Relaxed surfaces of CuGaSiTe4 (I-4)

Miller indices refer to the conventional cell with roughly a = 6.0 Å, c = 11.3 Å. A slab's termination, or an adsorbate's site, needn't be the most stable one. Unless it was free, the lattice is the bulk crystal's, which may come from another functional.

A (100) slab (4 Cu, 4 Ga, 4 Si and 16 Te atoms), relaxed in r2SCAN+rVV10:
28
Lattice="5.9877 0 0 0 11.2726 0 0 0 26.372" pbc="T T F"
Te 1.567 1.318 7.051
Te 4.294 4.273 7.161
Si 2.871 2.707 8.536
Cu 0.323 0.445 9.037
Ga 5.628 5.181 9.126
Te 4.436 7.247 10.119
Te 1.479 9.744 10.077
Te 4.469 1.608 10.225
Te 1.583 4.078 10.328
Cu 3.061 5.693 11.648
Ga 2.991 11.264 11.627
Si 0.024 8.47 11.724
Te 4.517 4.162 13.131
Te 1.421 1.464 13.186
Te 1.573 7.101 13.186
Te 4.464 9.798 13.241
Si 2.97 2.834 14.648
Cu 5.92 0.057 14.724
Ga 0.003 5.627 14.745
Te 1.411 9.715 16.044
Te 4.513 7.245 16.147
Te 4.546 1.611 16.253
Te 1.515 4.108 16.295
Ga 3.353 10.817 17.246
Cu 2.671 6.081 17.335
Si 0.123 8.343 17.836
Te 4.688 9.909 19.211
Te 1.427 6.954 19.321

A (110) slab (4 Cu, 4 Ga, 4 Si and 16 Te atoms), relaxed in r2SCAN+rVV10 with the first 14 atoms held:
28
Lattice="7.0494 0 0 -1.9635 6.7705 0 0 0 29.1754" pbc="T T F"
Cu 0 0 11.418
Ga 2.543 3.385 11.418
Te 5.043 4.208 11.364
Te 2.449 0.755 11.473
Te 5.813 0.86 13.493
Si -0.982 3.385 13.535
Te 1.372 4.333 13.578
Te 2.5 0.822 15.598
Ga 0 0 15.652
Cu 2.543 3.385 15.652
Te 4.992 4.14 15.707
Te 1.307 4.245 17.727
Si 3.525 0 17.769
Te 5.879 0.947 17.811
Te 4.934 4.184 6.459
Te 2.52 0.811 7.17
Ga -1.745 6.3 7.646
Cu 2.975 3.31 7.677
Si 3.577 0.007 9.319
Te 5.925 0.992 9.319
Te 1.302 4.255 9.256
Ga 2.693 3.491 19.838
Te 2.511 0.855 19.941
Te 5.134 4.447 19.864
Cu -0.034 0.502 20.165
Si -0.565 2.802 21.256
Te 1.432 4.021 22.058
Te 5.663 0.831 22.312

A (110) slab (6 Cu, 6 Ga, 6 Si and 24 Te atoms), relaxed in r2SCAN+rVV10 with the first 14 atoms held:
42
Lattice="7.0494 0 0 -1.9635 6.7705 0 0 0 37.6434" pbc="T T F"
Te 2.5 0.822 15.598
Ga 0 0 15.652
Cu 2.543 3.385 15.652
Te 4.992 4.14 15.707
Te 1.307 4.245 17.727
Si 3.525 0 17.769
Te 5.879 0.947 17.811
Te 5.043 4.208 19.832
Cu 0 0 19.886
Te 2.449 0.755 19.941
Ga 2.543 3.385 19.886
Te 5.813 0.86 21.961
Si -0.982 3.385 22.003
Te 1.372 4.333 22.045
Te 4.941 4.177 6.465
Te 2.533 0.808 7.172
Ga -1.732 6.295 7.645
Cu 2.981 3.307 7.684
Si 3.595 0.003 9.318
Te 5.942 0.995 9.31
Te 1.3 4.251 9.258
Cu 0.027 0.01 11.406
Ga 2.516 3.372 11.43
Te 5.02 4.209 11.357
Te 2.487 0.745 11.483
Te 5.829 0.86 13.483
Si 6.06 3.39 13.529
Te 1.363 4.335 13.587
Te 2.486 0.825 24.045
Cu 2.559 3.384 24.105
Ga 5.078 6.766 24.129
Te 5.009 4.132 24.186
Te 1.336 4.231 26.182
Si 1.521 6.757 26.221
Te 5.841 0.919 26.301
Ga 2.699 3.484 28.308
Te 5.139 4.438 28.336
Te 2.487 0.847 28.397
Cu -0.052 0.49 28.644
Si -0.567 2.795 29.733
Te 1.436 4.011 30.527
Te 5.651 0.829 30.789
